Relaxed structures: P-3m1 Ba3MgNb2O9(01-11) on Fm-3m NaCl(100)

1 cell of Ba3MgNb2O9(01-11) on 3 of NaCl(100), with [2-1-10] along [001]; the film is strained by −3.6% and −3.8% in the plane and +3.2% along its normal. The learned potential PET-MAD placed the film on the substrate, for up to three pairs of terminations. DFT then relaxed up to 6 Å on each side of the interface, with the rest of the substrate held and the rest of the film rigid, and the same atoms of each slab alone.

The interface (15 Ba, 21 Cl, 5 Mg, 21 Na, 10 Nb and 45 O atoms), relaxed in r2SCAN+rVV10:
117
Lattice="3.9255 3.9255 0 -7.8509 3.9255 0 0 0 51.84" pbc="T T F"
Cl -1.96 1.96 6.796
Cl -5.885 5.886 6.796
Cl -1.96 5.886 6.796
Na -7.848 3.925 6.902
Na -3.922 3.925 6.902
Na 0.003 3.925 6.902
Na -1.952 1.968 9.61
Cl -7.848 3.925 9.641
Cl -3.923 3.925 9.641
Cl 0.003 3.925 9.641
Na -5.877 5.893 9.61
Na -1.952 5.893 9.61
Na 0 0 12.408
Cl -1.963 1.963 12.408
Cl 1.963 1.963 12.408
Na -3.925 3.925 12.408
Na 0 3.925 12.408
Cl -1.963 5.888 12.408
Cl 0 0 15.184
Na -1.963 1.963 15.184
Na 1.963 1.963 15.184
Cl -3.925 3.925 15.184
Cl 0 3.925 15.184
Na -1.963 5.888 15.184
Na 0 0 17.96
Cl -1.963 1.963 17.96
Cl 1.963 1.963 17.96
Na -3.925 3.925 17.96
Na 0 3.925 17.96
Cl -1.963 5.888 17.96
Na -1.974 1.975 20.683
Na 1.959 1.967 20.703
Na -1.957 5.883 20.689
Cl -0.003 0.003 20.788
Cl -3.929 3.93 20.774
Cl -0.004 3.93 20.774
Cl -1.996 1.998 23.42
Cl -5.877 5.879 23.414
Cl -1.967 5.895 23.452
Na -0.025 0.027 23.748
Na -3.951 3.953 24.05
Na 0.035 3.893 24.08
O -3.938 1.968 25.93
Mg 1.962 1.966 25.928
O -1.967 3.94 25.929
Nb -1.909 1.911 26.044
O -0.037 1.989 25.963
O -5.876 3.893 26.012
O 1.938 3.964 25.963
O -3.891 5.879 26.012
Nb -2.022 5.95 26.043
Ba -0.016 0.018 28.032
O -1.973 1.975 27.963
Ba -3.931 3.933 28.048
Ba 0.016 3.912 28.032
O -1.952 5.88 28.034
O 1.959 1.969 28.207
Nb 1.907 2.02 30.131
O -1.967 3.946 30.138
O -0.019 5.894 30.137
Mg -1.96 1.962 30.173
O 0.022 1.952 30.226
O -5.882 3.915 30.174
O 1.976 3.905 30.225
O -3.913 5.885 30.175
Nb -1.902 5.83 30.258
O -1.943 5.873 32.172
Ba -3.911 3.914 32.292
Ba 0.008 3.916 32.291
O -5.877 5.88 32.293
Ba -3.914 7.84 32.292
O -1.959 1.96 32.412
Nb -2.004 2.007 34.35
O 0.015 1.949 34.398
O -3.893 1.956 34.432
O -5.891 3.931 34.363
O -1.929 3.896 34.429
O 1.974 3.915 34.397
Nb -5.818 5.819 34.441
O -3.929 5.876 34.362
Mg -1.948 5.876 34.396
O -5.863 5.868 36.38
O -1.946 1.949 36.502
Ba -3.911 3.911 36.5
Ba 0.017 3.909 36.501
Ba -3.906 7.834 36.501
O -1.953 5.88 36.621
O 0.002 1.945 38.571
O -5.849 3.891 38.638
O -1.946 3.909 38.606
O 1.966 3.926 38.572
Mg -5.868 5.87 38.605
O -3.888 5.876 38.641
Nb -1.999 5.927 38.559
O 0.02 5.869 38.607
Nb -1.887 1.888 38.65
O -1.937 1.938 40.576
Ba -3.907 3.909 40.692
Ba 0.04 3.887 40.71
O -1.936 5.863 40.716
Ba -3.912 7.84 40.701
O -5.866 5.867 40.839
Nb 1.941 1.987 42.818
O -5.868 3.89 42.822
O -1.948 3.924 42.811
O -3.891 5.859 42.823
O 0.003 5.874 42.811
Mg -1.943 1.944 42.907
O 0.037 1.931 42.859
O 1.995 3.889 42.859
Nb -1.893 5.821 42.861
O -5.841 5.839 44.842
O -1.934 5.861 44.821
Ba -0.074 0.079 44.858
Ba -3.815 3.819 44.856
Ba 0.045 3.884 44.868
O -1.957 1.951 45.061

The strained slab of P-3m1 Ba3MgNb2O9(01-11) alone (15 Ba, 5 Mg, 10 Nb and 45 O atoms), relaxed in r2SCAN+rVV10:
75
Lattice="3.9255 3.9255 0 -7.8509 3.9255 0 0 0 33.6" pbc="T T F"
O -3.944 1.978 7.209
O -1.973 3.949 7.207
O -0.054 1.989 7.29
Mg 1.956 1.974 7.282
O -5.887 3.888 7.319
O 1.94 3.985 7.29
O -3.884 5.892 7.318
Nb -1.925 1.93 7.392
Nb -2.016 5.946 7.412
Ba -0.023 0.029 9.305
O -1.987 1.992 9.28
Ba -3.945 3.95 9.325
Ba 0.02 3.91 9.302
O -1.952 5.881 9.342
O 1.956 1.974 9.513
O -3.95 1.976 11.446
Nb 1.902 2.029 11.436
O -1.973 3.955 11.448
Mg -1.965 1.97 11.491
O 0.018 1.96 11.538
O -5.886 3.92 11.483
O 1.971 3.912 11.537
O -3.916 5.891 11.484
Nb -1.906 5.837 11.58
O -1.947 5.88 13.483
Ba -7.844 3.922 13.603
Ba -3.916 3.921 13.604
Ba 0.004 3.924 13.602
O -5.881 5.888 13.604
O -1.963 1.967 13.723
O -3.897 1.963 15.743
Nb -2.009 2.014 15.661
O 0.011 1.956 15.709
O -5.895 3.939 15.674
O -1.933 3.904 15.741
O 1.97 3.922 15.708
O -3.933 5.883 15.674
Mg -1.952 5.883 15.707
Nb -5.822 5.826 15.753
O -5.867 5.875 17.692
O -1.95 1.957 17.813
Ba -3.916 3.918 17.811
Ba 0.013 3.916 17.812
Ba -3.91 7.841 17.813
O -1.957 5.887 17.932
O -0.002 1.952 19.882
O -5.853 3.898 19.949
O -1.95 3.916 19.917
O 1.962 3.933 19.883
Mg -5.872 5.878 19.916
Nb -2.003 5.934 19.87
O 0.016 5.876 19.918
Nb -1.891 1.895 19.962
O -3.892 5.883 19.952
O -1.941 1.946 21.887
Ba -7.842 3.921 22.012
Ba -3.911 3.916 22.004
Ba 0.036 3.895 22.022
O -1.94 5.87 22.028
O -5.871 5.874 22.15
Nb 1.937 1.994 24.129
O -5.872 3.898 24.133
O -1.952 3.931 24.123
O -3.895 5.866 24.134
O -0.001 5.881 24.122
O 0.033 1.939 24.17
Mg -1.947 1.951 24.218
O 1.991 3.896 24.171
Nb -1.897 5.828 24.172
O -1.938 5.868 26.132
Ba -0.078 0.086 26.17
Ba -3.82 3.826 26.168
Ba 0.041 3.892 26.18
O -5.845 5.847 26.154
O -1.961 1.959 26.372

The interface (15 Ba, 21 Cl, 5 Mg, 21 Na, 10 Nb and 45 O atoms), relaxed in r2SCAN+rVV10:
117
Lattice="3.9255 3.9255 0 -7.8509 3.9255 0 0 0 51.84" pbc="T T F"
Cl -1.96 1.96 6.555
Cl -5.885 5.886 6.555
Cl -1.96 5.886 6.555
Na -7.848 3.925 6.661
Na -3.922 3.925 6.661
Na 0.003 3.925 6.661
Na -1.952 1.968 9.369
Cl -7.848 3.925 9.4
Cl -3.923 3.925 9.4
Cl 0.003 3.925 9.4
Na -5.877 5.893 9.369
Na -1.952 5.893 9.369
Na 0 0 12.167
Cl -1.963 1.963 12.167
Cl 1.963 1.963 12.167
Na -3.925 3.925 12.167
Na 0 3.925 12.167
Cl -1.963 5.888 12.167
Cl 0 0 14.943
Na -1.963 1.963 14.943
Na 1.963 1.963 14.943
Cl -3.925 3.925 14.943
Cl 0 3.925 14.943
Na -1.963 5.888 14.943
Na 0 0 17.718
Cl -1.963 1.963 17.718
Cl 1.963 1.963 17.718
Na -3.925 3.925 17.718
Na 0 3.925 17.718
Cl -1.963 5.888 17.718
Cl -0.002 0.006 20.533
Na -1.969 1.972 20.473
Cl -3.919 3.923 20.542
Cl 0.008 3.921 20.509
Na -5.868 5.872 20.48
Na -1.965 5.893 20.482
Cl -1.936 1.941 23.237
Cl 1.947 1.984 23.241
Cl -1.954 5.885 23.229
Na -0.002 3.933 23.303
Na -3.912 7.843 23.417
Na -3.914 3.92 23.666
O -3.9 3.909 26.032
O -0.015 0.024 26.318
Ba -1.963 5.897 26.342
Ba -2.011 2.019 26.352
O 0.013 3.92 26.354
Ba -5.802 5.811 26.353
O -5.886 3.926 28.332
Mg -3.908 3.916 28.284
Nb -0.035 3.969 28.323
O -3.919 5.894 28.333
O 0.014 1.969 28.373
O -1.93 3.913 28.382
O 1.965 3.92 28.372
O 0.021 5.864 28.381
Nb -3.862 7.796 28.365
O -7.833 3.917 30.337
Ba -1.943 1.951 30.487
O 0.01 3.924 30.463
Ba -5.862 5.871 30.48
Ba -1.962 5.896 30.474
O -3.913 3.92 30.604
O 0.002 1.97 32.547
O 1.964 3.915 32.546
Nb -3.963 3.971 32.533
O -5.851 3.92 32.616
O -1.943 3.913 32.582
Nb 0.075 3.858 32.625
O -3.887 5.861 32.613
O 0.016 5.879 32.581
Mg -3.906 7.84 32.58
O 0.03 3.906 34.564
Ba -1.938 1.947 34.685
O -3.904 3.914 34.686
Ba -5.87 5.875 34.684
Ba -1.941 5.873 34.685
O -7.837 3.919 34.805
Nb -0.032 0.04 36.742
O 0.044 1.93 36.822
O -3.918 1.965 36.756
O -5.863 3.908 36.791
Nb -3.845 3.852 36.834
O -1.956 3.909 36.755
Mg 0.025 3.909 36.789
O 2.005 3.914 36.825
O -3.904 5.873 36.79
O -3.89 3.901 38.773
Ba -1.939 1.944 38.893
Ba -5.861 5.868 38.894
Ba -1.933 5.867 38.894
O -3.898 7.834 38.895
O 0.02 3.913 39.014
Nb -0.022 3.956 40.921
O 0.03 1.946 41.01
O -5.874 3.908 40.958
Mg -3.89 3.898 41.013
O -1.904 3.89 41.041
O 1.987 3.899 41.01
O 0.045 5.838 41.039
O -3.901 5.882 40.96
Nb -3.832 7.765 41.066
O -3.885 7.818 42.987
O 0.027 3.91 43.143
Ba -1.911 1.921 43.173
O -3.876 3.879 43.207
Ba -5.829 5.837 43.189
Ba -1.948 5.878 43.194
Nb 0.091 3.845 45.081
Nb -3.933 3.939 45.102
O 0.03 1.978 45.177
O -5.802 3.877 45.204
O 1.957 3.901 45.175
O -3.869 5.807 45.21
Mg -3.885 7.818 45.212
O -1.91 3.889 45.257
O 0.046 5.843 45.273

The strained slab of P-3m1 Ba3MgNb2O9(01-11) alone (15 Ba, 5 Mg, 10 Nb and 45 O atoms), relaxed in r2SCAN+rVV10:
75
Lattice="3.9255 3.9255 0 -7.8509 3.9255 0 0 0 33.6" pbc="T T F"
O -3.896 3.904 7.215
O -0.017 0.026 7.446
Ba -2.03 2.04 7.432
Ba -5.773 5.784 7.43
Ba -1.963 5.9 7.421
O 0.014 3.921 7.465
O -5.885 3.927 9.426
Mg -3.905 3.915 9.389
Nb -0.03 3.966 9.422
O -3.918 5.894 9.426
O 0.015 1.969 9.47
O -1.927 3.912 9.476
O 1.966 3.918 9.469
O 0.025 5.863 9.476
Nb -3.863 7.799 9.464
O -7.832 3.917 11.442
Ba -1.941 1.951 11.589
O 0.012 3.925 11.566
Ba -5.861 5.872 11.582
Ba -1.961 5.897 11.573
O -3.911 3.921 11.703
O 0.003 1.972 13.647
O 1.965 3.916 13.646
Nb -3.961 3.973 13.634
O -3.908 1.955 13.681
Mg -7.83 3.916 13.68
O -5.85 3.921 13.716
O -1.942 3.915 13.682
Nb 0.076 3.859 13.725
O -3.886 5.862 13.713
O 0.031 3.908 15.664
Ba -1.937 1.948 15.785
O -3.902 3.915 15.786
Ba -5.868 5.876 15.784
Ba -1.94 5.874 15.785
O -7.835 3.92 15.905
Nb -0.03 0.042 17.843
O 0.045 1.931 17.922
O -3.916 1.966 17.856
O -5.862 3.909 17.891
Nb -3.844 3.853 17.934
O -1.955 3.911 17.855
Mg 0.026 3.911 17.889
O 2.007 3.916 17.925
O -3.902 5.875 17.89
O -3.888 3.902 19.873
Ba -1.937 1.945 19.993
Ba -5.86 5.869 19.994
Ba -1.932 5.868 19.994
O -3.897 7.835 19.995
O 0.021 3.914 20.114
Nb -0.021 3.957 22.021
O 0.031 1.947 22.11
O -5.873 3.909 22.058
Mg -3.889 3.899 22.113
O -1.903 3.892 22.142
O 1.989 3.901 22.11
O 0.046 5.839 22.139
O -3.899 5.883 22.06
Nb -3.83 7.766 22.166
O -3.884 7.819 24.088
O 0.029 3.911 24.244
Ba -1.91 1.922 24.273
O -3.875 3.88 24.307
Ba -5.828 5.838 24.29
Ba -1.946 5.879 24.294
Nb 0.092 3.846 26.181
Nb -3.932 3.941 26.203
O 0.032 1.979 26.277
O -5.8 3.878 26.304
O 1.958 3.902 26.275
O -3.868 5.809 26.31
Mg -3.884 7.82 26.312
O -1.908 3.89 26.357
O 0.047 5.844 26.373
